Relaxed structures from a DFT study of O on C's site next to interstitial O in SiC (P63mc); 4H polytype, on the C site with 4 Si at 1.89 Å

They can include metastable forms, forms that only their symmetry keeps from distorting, and reference structures, such as a clean host or a free molecule. Many lattices were held, and may come from another functional. Learned potentials proposed many of the starting structures, and made any amorphous part.

A supercell with the defect (159 C, 2 O and 160 Si atoms), relaxed in r2SCAN:
321
Lattice="-6.1558 -10.6622 10.0772 6.1558 10.6622 10.0772 -12.3116 5.3311 10.0772" pbc="T T T"
Si 0 0.001 0
C -0.002 0 1.889
Si -1.538 -0.891 2.519
Si -0.009 1.777 2.519
C -3.073 -3.557 4.415
C -1.541 -0.89 4.415
C -3.08 1.777 4.414
C -0.004 1.776 4.414
Si -3.078 0.001 5.039
Si -0.002 -0.001 5.038
Si -4.616 2.669 5.038
Si -1.541 2.665 5.035
Si 1.535 2.664 5.036
C -3.077 -5.331 6.926
C -4.625 -2.669 6.91
C -1.54 -2.666 6.927
C -3.078 0 6.928
C 0 -0.002 6.926
C -7.695 2.668 6.931
C -4.616 2.666 6.929
C -1.541 2.664 6.924
C 0.013 5.317 6.901
C -6.146 0.009 6.954
Si -4.619 -4.442 7.55
Si 0.004 3.544 7.549
Si 1.541 6.218 7.547
Si -6.159 -1.778 7.554
Si -3.082 -1.778 7.55
Si -7.695 0.892 7.569
Si -4.611 0.892 7.571
Si -1.539 0.887 7.557
Si -6.155 3.555 7.56
Si -3.078 3.556 7.555
C -6.158 -7.105 9.446
C -4.619 -4.441 9.446
C -3.082 -1.776 9.447
C 0.011 3.533 9.441
C -1.53 6.153 9.356
C 1.544 6.217 9.446
C 3.102 8.886 9.441
C -7.696 -4.441 9.45
C -6.157 -1.776 9.45
C -7.694 0.891 9.46
C -4.612 0.895 9.462
C -1.539 0.889 9.452
C -9.23 3.555 9.455
C -6.154 3.555 9.455
C -3.076 3.562 9.457
C -4.616 6.217 9.452
Si -1.404 7.92 9.896
Si -4.621 -7.995 10.073
Si -6.157 -5.329 10.072
Si -3.081 -5.33 10.073
Si -7.694 -2.665 10.076
Si -4.618 -2.665 10.072
Si -1.543 -2.665 10.073
Si -9.233 0 10.079
Si -6.153 0.002 10.077
Si -3.076 0.002 10.076
Si -0.001 0 10.076
Si -10.767 2.667 10.082
Si -7.693 2.667 10.079
Si -4.611 2.673 10.079
Si -1.536 2.669 10.074
Si -9.235 5.332 10.079
Si -6.156 5.331 10.079
Si -3.067 5.35 10.066
Si 0.013 5.304 10.06
Si 1.57 8 10.059
O -0.799 7.575 11.361
C -7.702 -8 11.964
C -4.634 -7.996 11.961
C -9.238 -5.338 11.964
C -6.16 -5.331 11.96
C -3.088 -5.327 11.96
C -10.769 -2.667 11.967
C -7.694 -2.666 11.963
C -4.619 -2.663 11.96
C -1.547 -2.657 11.961
C -9.23 -0.001 11.967
C -6.151 0.007 11.964
C -3.078 0.006 11.964
C -0.01 0.013 11.964
C -10.757 2.666 11.97
C -7.692 2.666 11.967
C -4.605 2.687 11.965
C -1.542 2.681 11.965
C 0.064 5.234 11.961
C -9.238 5.332 11.967
C -6.164 5.332 11.971
C -3.046 5.415 11.972
C -7.74 8.002 11.965
C -4.736 7.997 11.974
C 1.657 7.989 11.961
C 3.069 10.656 11.965
Si 0.188 7.001 12.506
Si -9.239 -8.893 12.596
Si -7.698 -6.223 12.592
Si -4.622 -6.22 12.59
Si -9.233 -3.556 12.594
Si -6.156 -3.554 12.591
Si -3.081 -3.552 12.59
Si -10.765 -0.891 12.601
Si -7.691 -0.887 12.594
Si -4.615 -0.885 12.591
Si -1.543 -0.882 12.596
Si -12.287 1.776 12.6
Si -9.226 1.774 12.601
Si -6.149 1.789 12.593
Si -3.074 1.785 12.595
Si -0.001 1.785 12.596
Si -10.773 4.441 12.599
Si -7.7 4.439 12.599
Si 1.581 4.39 12.598
Si -4.608 4.466 12.601
Si -1.524 4.46 12.606
Si -9.259 7.109 12.596
Si -6.228 7.108 12.603
Si 3.146 7.098 12.598
O -2.3 8.434 12.607
Si 1.534 9.751 12.605
Si -3.271 7.146 12.727
Si -1.667 9.919 12.726
C -0.027 7.124 14.405
C -10.777 -6.222 14.484
C -7.695 -6.222 14.484
C -4.614 -6.223 14.482
C -12.307 -3.554 14.497
C -9.233 -3.555 14.487
C -6.153 -3.555 14.483
C -3.073 -3.556 14.482
C -13.846 -0.891 14.494
C -10.77 -0.89 14.496
C -7.694 -0.888 14.487
C -4.615 -0.887 14.483
C -1.539 -0.886 14.491
C -12.308 1.776 14.495
C -9.232 1.772 14.497
C -6.156 1.781 14.484
C -3.079 1.779 14.49
C -0.001 1.783 14.492
C -10.775 4.44 14.494
C -7.7 4.44 14.494
C -4.624 4.438 14.497
C -1.549 4.446 14.499
C 1.544 4.441 14.492
C -9.245 7.105 14.492
C -6.183 7.107 14.5
C -7.698 9.773 14.493
C -4.618 9.773 14.506
C 1.533 9.781 14.498
C 0 12.446 14.497
C -3.145 7.067 14.581
C -1.537 9.851 14.58
Si -12.311 -5.331 15.116
Si -9.239 -5.335 15.099
Si -6.149 -5.336 15.099
Si -3.078 -5.331 15.112
Si -13.848 -2.666 15.119
Si -10.767 -2.665 15.121
Si -7.693 -2.666 15.105
Si -4.608 -2.668 15.098
Si -1.538 -2.665 15.113
Si -15.385 -0.002 15.117
Si -12.309 -0.001 15.119
Si -9.231 -0.005 15.121
Si -6.154 0.007 15.098
Si -3.078 0.002 15.112
Si -0.004 0.006 15.117
Si -13.849 2.665 15.118
Si -10.772 2.663 15.12
Si -7.695 2.664 15.116
Si -4.62 2.662 15.116
Si -1.54 2.668 15.116
Si 1.54 2.666 15.118
Si -9.238 5.329 15.117
Si -6.165 5.33 15.12
Si -0.008 5.34 15.093
Si -7.711 7.997 15.122
Si -1.57 8.014 15.081
Si 1.529 8 15.093
Si -6.16 10.664 15.12
Si -3.095 5.309 15.157
Si -4.653 7.997 15.154
Si -3.097 10.692 15.153
Si 0.01 10.687 15.156
C -12.312 -5.331 17.005
C -9.244 -5.339 16.976
C -13.847 -2.664 17.008
C -10.764 -2.664 17.016
C -7.683 -2.672 16.994
C -4.598 -2.67 16.977
C -12.31 0 17.007
C -9.231 -0.009 17.016
C -6.154 0.013 16.976
C -3.078 0.002 17.001
C -0.001 0.002 17.005
C -10.772 2.663 17.008
C -7.695 2.664 17.005
C -4.617 2.664 17.006
C -1.54 2.665 17.005
C 1.539 2.666 17.004
C -9.233 5.328 17.005
C -6.158 5.329 17.009
C -3.082 5.317 17.032
C -0.002 5.34 16.987
C -10.771 7.991 17.001
C -7.7 7.997 17.01
C -4.633 8 17.03
C -1.541 7.997 16.987
C -9.233 10.661 17.002
C -6.159 10.664 17.01
C -3.089 10.673 17.029
C -4.618 13.332 17.01
Si -7.692 -4.477 17.577
Si -13.85 -4.441 17.637
Si -10.771 -4.445 17.633
Si -15.389 -1.776 17.635
Si -12.308 -1.775 17.641
Si -6.124 -1.762 17.576
Si -3.067 -1.776 17.626
Si -13.851 0.888 17.635
Si -10.772 0.885 17.642
Si -7.692 0.887 17.633
Si -4.618 0.887 17.633
Si -1.539 0.889 17.636
Si -3.079 3.546 17.649
Si -12.313 3.553 17.635
Si -9.233 3.552 17.637
Si -6.157 3.552 17.638
Si -0.001 3.559 17.627
Si -10.772 6.215 17.634
Si -7.697 6.219 17.639
Si -4.621 6.217 17.646
Si -1.541 6.222 17.631
Si -9.237 8.884 17.637
Si -6.165 8.89 17.65
Si -3.082 8.886 17.636
Si -7.696 11.552 17.636
Si -4.625 11.557 17.649
Si -3.078 14.219 17.639
Si -9.218 -1.787 17.653
C -6.092 -1.751 19.431
C -16.929 -4.442 19.53
C -13.85 -4.442 19.533
C -15.391 -1.776 19.527
C -12.303 -1.777 19.535
C -13.851 0.888 19.529
C -10.769 0.88 19.535
C -7.692 0.887 19.529
C -4.622 0.883 19.534
C -1.539 0.889 19.531
C -9.233 3.549 19.532
C -3.081 3.547 19.539
C -12.314 3.553 19.528
C -6.155 3.552 19.533
C -10.769 6.209 19.528
C -7.694 6.217 19.533
C -4.618 6.218 19.537
C -9.232 8.881 19.532
C -6.159 8.887 19.541
C -3.077 8.885 19.531
C -7.691 11.55 19.532
C -4.618 11.553 19.541
C -6.146 14.218 19.53
C -9.177 -1.809 19.594
Si -6.166 -0.019 20.142
Si -13.854 -2.664 20.155
Si -10.771 -2.678 20.175
Si -12.314 0 20.16
Si -9.222 0.004 20.174
Si -3.077 -0.003 20.152
Si -10.776 2.666 20.155
Si -7.693 2.663 20.156
Si -4.62 2.658 20.156
Si -1.539 2.664 20.154
Si -9.232 5.325 20.156
Si -6.156 5.329 20.157
Si -3.079 5.329 20.154
Si -10.765 7.983 20.152
Si -7.694 7.993 20.16
Si -4.616 7.997 20.157
Si -9.228 10.658 20.155
Si -6.155 10.663 20.162
Si -7.679 13.328 20.152
C -6.21 -0.072 22.049
C -12.333 0.012 22.047
C -4.63 2.644 22.043
C -10.8 2.701 22.043
C -7.698 2.667 22.048
C -9.229 5.322 22.045
C -6.155 5.329 22.045
C -10.751 7.962 22.041
C -7.686 7.988 22.048
C -9.209 10.648 22.044
C -6.144 10.66 22.049
C -7.652 13.326 22.041
C -9.293 0.1 22.051
Si -13.867 -0.884 22.674
Si -10.799 -0.874 22.684
Si -12.324 1.788 22.674
Si -9.27 1.837 22.679
Si -6.171 1.755 22.678
Si -7.69 4.441 22.677
Si -4.624 4.431 22.671
Si -10.785 4.463 22.675
Si -9.22 7.091 22.677
Si -6.149 7.105 22.678
Si -7.678 9.765 22.676
C -12.313 1.78 24.57
C -9.247 1.801 24.577
C -7.695 4.447 24.572
C -10.778 4.454 24.571
C -9.231 7.108 24.572
Si -10.781 2.678 25.199
Si -7.698 2.672 25.197
Si -9.235 5.334 25.196
C -13.845 2.665 27.077
C -9.234 5.333 27.084
Si -12.31 3.557 27.714
Si -10.774 6.221 27.713
